Relaxed surfaces of LiV3O4 (R-3m)

Miller indices refer to the conventional cell with roughly a = 3.0 Å, c = 29.4 Å. A slab's termination, or an adsorbate's site, needn't be the most stable one. Unless it was free, the lattice is the bulk crystal's, which may come from another functional.

A (01-18) slab (6 Li, 24 O and 18 V atoms), relaxed in r2SCAN with the first 16 atoms held:
48
Lattice="2.9313 0 0 0 12.0594 0 0 0 25.257" pbc="T T F"
V 0 2.923 11.529
O 1.466 10.507 11.532
Li 0 0 11.566
O 1.466 1.552 11.601
O 1.466 4.508 11.571
V 0 6.03 11.566
O 1.466 7.551 11.562
V 0 9.137 11.604
O 0 0.094 13.725
V 1.466 1.465 13.653
O 0 3.05 13.695
V 1.466 4.572 13.691
O 0 6.094 13.686
V 1.466 7.679 13.728
O 0 9.05 13.656
Li 1.466 10.602 13.691
O 1.466 1.231 7.298
O 1.466 4.463 7.332
O 1.466 7.456 7.285
O 1.466 10.502 7.292
Li 0 2.832 7.431
V 0 5.828 7.397
V 0 8.975 7.403
V 0 12.05 7.479
V 1.466 4.377 9.405
O 0 5.993 9.446
V 1.466 7.506 9.411
O 0 11.967 9.449
Li 1.466 1.452 9.527
O 0 2.99 9.466
O 0 9.013 9.452
V 1.466 10.589 9.459
Li 0 9.15 15.729
V 0 0.013 15.797
O 1.466 1.589 15.805
V 0 3.096 15.846
O 1.466 4.609 15.811
O 1.466 7.613 15.791
O 1.466 10.694 15.807
V 0 6.225 15.852
Li 1.466 7.772 17.825
V 1.466 10.614 17.778
V 1.466 1.629 17.854
V 1.466 4.776 17.86
O 0 6.141 17.925
O 0 0.102 17.964
O 0 3.147 17.972
O 0 9.373 17.96

A (0001) slab (4 Li, 16 O and 12 V atoms), relaxed in r2SCAN with the first 18 atoms held:
32
Lattice="2.9313 0 0 0 5.1526 0 0 0 34.447" pbc="T T F"
V 1.466 0.835 12.252
V 0 3.412 12.252
O 0 1.7 13.504
O 1.466 4.276 13.504
V 1.466 2.562 14.835
V 0 5.138 14.835
O 1.466 0.821 15.924
O 0 3.397 15.924
Li 0 1.671 17.223
Li 1.466 4.247 17.223
O 1.466 2.52 18.523
O 0 5.097 18.523
V 1.466 0.779 19.612
V 0 3.356 19.612
O 0 1.641 20.943
O 1.466 4.217 20.943
V 1.466 2.506 22.195
V 0 5.082 22.195
Li 1.466 2.512 7.678
O 0 3.353 8.537
O 1.466 0.907 8.631
V 1.466 4.286 9.607
V 0 1.661 9.726
O 1.466 2.567 11.006
O 0 5.1 10.993
O 0 3.35 23.441
O 1.466 0.818 23.454
V 1.466 4.256 24.721
V 0 1.632 24.84
O 0 5.01 25.816
O 1.466 2.565 25.91
Li 0 3.405 26.769

A (01-15) slab (10 Li, 40 O and 30 V atoms), relaxed in r2SCAN with the first 30 atoms held:
80
Lattice="5.928 0 0 -1.5771 10.8214 0 0 0 26.2657" pbc="T T F"
O 1.489 2.419 11.075
O 4.453 2.419 11.075
V 0.015 0.861 11.329
V 2.979 0.861 11.329
O -0.049 10.342 11.69
O 2.915 10.342 11.69
Li 1.452 8.811 11.962
Li 4.416 8.811 11.962
O -0.011 7.28 12.234
O 2.953 7.28 12.234
V 1.502 5.939 12.595
V 4.466 5.939 12.595
O 0.028 4.382 12.849
O 2.992 4.382 12.849
V 1.516 2.898 13.133
V 4.48 2.898 13.133
O 0.039 1.413 13.417
O 3.003 1.413 13.417
V -0.047 10.677 13.67
V 2.917 10.677 13.67
O 1.466 9.336 14.032
O 4.43 9.336 14.032
Li 0.003 7.806 14.303
Li 2.967 7.806 14.303
O 1.503 6.275 14.575
O 4.467 6.275 14.575
V 0.053 4.934 14.937
V 3.017 4.934 14.937
O 1.543 3.377 15.19
O 4.507 3.377 15.19
O -0.1 9.044 7.583
O 2.976 9.089 7.629
Li 4.413 10.282 7.652
V 1.478 8.071 7.942
V 4.451 7.788 8.105
O 0.107 6.415 8.201
O 2.912 6.431 8.16
V 1.526 4.894 8.447
V 4.481 4.985 8.424
O -0.008 3.467 8.736
O 3.027 3.455 8.686
V 4.458 1.932 9.085
V 1.531 1.958 9.057
O 0.046 0.539 9.271
O 2.993 0.566 9.367
Li 0.015 9.822 9.683
Li 2.846 9.833 9.657
O 1.444 8.277 9.908
O 4.44 8.295 9.965
V 2.978 6.94 10.233
V 0.007 6.921 10.26
O 1.503 5.395 10.479
O 4.462 5.385 10.465
V 0.025 3.923 10.78
V 2.99 3.919 10.768
V 0.043 1.872 15.485
V 3.006 1.877 15.498
O 1.534 0.41 15.801
O 4.492 0.4 15.787
V 1.44 9.676 16.032
V 4.412 9.696 16.006
O -0.021 8.322 16.301
O 2.975 8.34 16.358
Li 1.574 6.784 16.608
Li 4.404 6.795 16.583
O 3.003 5.231 16.899
O 0.022 5.257 16.995
V 4.465 3.838 17.209
V 1.538 3.865 17.18
O 0.077 2.329 17.529
O 2.97 2.341 17.579
V 1.515 0.811 17.842
V 4.47 0.903 17.819
O 1.507 10.187 18.105
O 4.313 10.203 18.064
V -0.032 8.83 18.161
V 2.942 8.546 18.325
Li 0.006 6.335 18.614
O 1.444 7.529 18.637
O 4.519 7.574 18.683

A (01-15) slab (10 Li, 40 O and 30 V atoms, net moment 0.8 μB), relaxed in r2SCAN with the first 28 atoms held:
80
Lattice="5.928 0 0 -1.5771 10.8214 0 0 0 25.9938" pbc="T T F"
O 0.039 1.413 11.075
O 3.003 1.413 11.075
V -0.047 10.677 11.329
V 2.917 10.677 11.329
O 1.466 9.336 11.69
O 4.43 9.336 11.69
Li 0.003 7.806 11.962
Li 2.967 7.806 11.962
O 1.503 6.275 12.234
O 4.467 6.275 12.234
V 0.053 4.934 12.595
V 3.017 4.934 12.595
O 1.543 3.377 12.849
O 4.507 3.377 12.849
V 0.066 1.892 13.133
V 3.031 1.892 13.133
O 1.554 0.408 13.417
O 4.518 0.408 13.417
V 1.467 9.672 13.67
V 4.431 9.672 13.67
O 0.016 8.331 14.032
O 2.98 8.331 14.032
Li 1.517 6.8 14.303
Li 4.481 6.8 14.303
O 0.054 5.27 14.575
O 3.018 5.27 14.575
V 1.567 3.929 14.937
V 4.531 3.929 14.937
O 1.434 8.171 7.648
O 4.395 8.201 7.65
Li -0.013 9.404 7.63
Li 2.884 9.417 7.668
O 1.537 5.429 8.135
O 4.508 5.427 8.131
V 0.011 6.92 8.084
V 2.985 6.915 8.082
V 0.058 3.947 8.402
V 3.021 3.95 8.415
O 4.479 2.459 8.691
O 1.539 2.485 8.756
V 3.022 0.953 8.947
V 0.06 0.998 9.043
O -0.008 10.402 9.259
O 2.941 10.371 9.34
Li 4.411 8.817 9.735
Li 1.456 8.801 9.755
O 0.025 7.325 9.968
O 2.987 7.312 9.968
V 1.532 5.938 10.226
V 4.509 5.942 10.227
O 0.046 4.378 10.46
O 3.021 4.401 10.46
V 4.472 2.889 10.743
V 1.548 2.917 10.787
O 0.08 2.353 15.197
O 3.05 2.361 15.206
V 1.57 0.877 15.492
V 4.521 0.865 15.499
O -1.475 10.233 15.802
O 1.467 10.214 15.797
V -0.004 8.673 16.012
V 2.987 8.704 15.988
O 4.486 7.356 16.35
O 1.536 7.383 16.363
Li 0.075 5.71 16.77
Li 3.03 5.727 16.754
O 1.556 4.235 16.888
O 4.524 4.235 16.886
V 0.085 2.878 17.203
V 3.051 2.884 17.214
O 1.575 1.353 17.551
O 4.534 1.354 17.566
V -1.495 10.712 17.838
V 1.47 10.705 17.835
O 0 9.194 18.033
O 2.977 9.198 18.036
V 1.52 7.666 18.313
V 4.488 7.652 18.29
O 0.048 6.642 18.701
O 3.033 6.643 18.683

A (0 1 -1 14) slab (8 Li, 32 O and 24 V atoms, net moment 0.3 μB), relaxed in r2SCAN with the first 28 atoms held:
64
Lattice="2.9313 0 0 0 15.5658 0 0 0 28.9149" pbc="T T F"
O 1.466 0.371 11.807
O 0 8.136 11.76
V 0 1.836 12.217
Li 1.466 9.619 12.217
O 1.466 3.302 12.628
O 0 11.103 12.674
V 1.466 12.442 12.979
V 0 4.815 13.102
O 1.466 6.154 13.406
O 0 13.955 13.452
Li 0 7.637 13.863
V 1.466 15.42 13.863
O 0 1.319 14.274
O 1.466 9.121 14.32
V 0 10.459 14.624
V 1.466 2.833 14.747
O 0 4.171 15.052
O 1.466 11.973 15.098
Li 1.466 5.655 15.509
V 0 13.438 15.509
O 1.466 14.903 15.919
O 0 7.139 15.966
V 1.466 8.477 16.27
V 0 0.851 16.393
O 1.466 2.189 16.698
O 0 9.991 16.744
Li 0 3.673 17.155
V 1.466 11.456 17.155
Li 0 0.389 7.512
O 1.466 1.576 7.758
V 0 2.954 8.216
O 1.466 4.481 8.498
V 0 5.924 9.056
Li 1.466 13.765 9.192
O 1.466 7.373 9.294
O 0 15.004 9.278
V 1.466 0.844 9.73
V 0 8.807 9.894
O 1.466 10.075 10.113
O 0 2.355 10.175
V 1.466 3.848 10.55
Li 0 11.426 10.717
O 0 5.273 10.996
O 1.466 13.035 10.954
V 0 14.404 11.344
V 1.466 6.807 11.421
O 1.466 5.134 17.593
O 0 12.916 17.607
V 0 6.469 17.942
V 1.466 14.453 18.076
O 0 0.231 18.316
O 1.466 8.002 18.365
Li 1.466 1.678 18.754
V 0 9.436 18.826
O 1.466 10.92 19.185
O 0 3.2 19.254
V 1.466 4.422 19.441
V 0 12.448 19.857
O 1.466 13.605 19.919
O 0 5.829 20.049
V 1.466 7.261 20.272
O 0 8.657 20.824
V 1.466 10.179 21.096
O 0 11.387 21.497

A (0001) slab (4 Li, 16 O and 12 V atoms), relaxed in r2SCAN with the first 16 atoms held:
32
Lattice="2.9313 0 0 0 5.1526 0 0 0 33.1476" pbc="T T F"
O 1.466 0.794 12.204
O 0 3.371 12.204
V 0 1.656 13.535
V 1.466 4.233 13.535
O 1.466 2.492 14.625
O 0 5.068 14.625
Li 1.466 0.765 15.924
Li 0 3.341 15.924
O 0 1.615 17.223
O 1.466 4.191 17.223
V 1.466 2.45 18.313
V 0 5.026 18.313
O 1.466 0.735 19.644
O 0 3.312 19.644
V 0 1.6 20.896
V 1.466 4.177 20.896
O 1.466 2.559 7.49
O 0 5.136 7.49
V 1.466 0.799 8.324
V 0 3.375 8.324
O 0 1.646 9.684
O 1.466 4.222 9.684
V 1.466 2.501 10.954
V 0 5.077 10.954
O 1.466 2.472 22.177
O 0 5.048 22.177
V 1.466 0.777 23.486
V 0 3.353 23.486
O 0 1.615 24.714
O 1.466 4.192 24.714
Li 1.466 2.483 25.591
Li 0 5.059 25.591
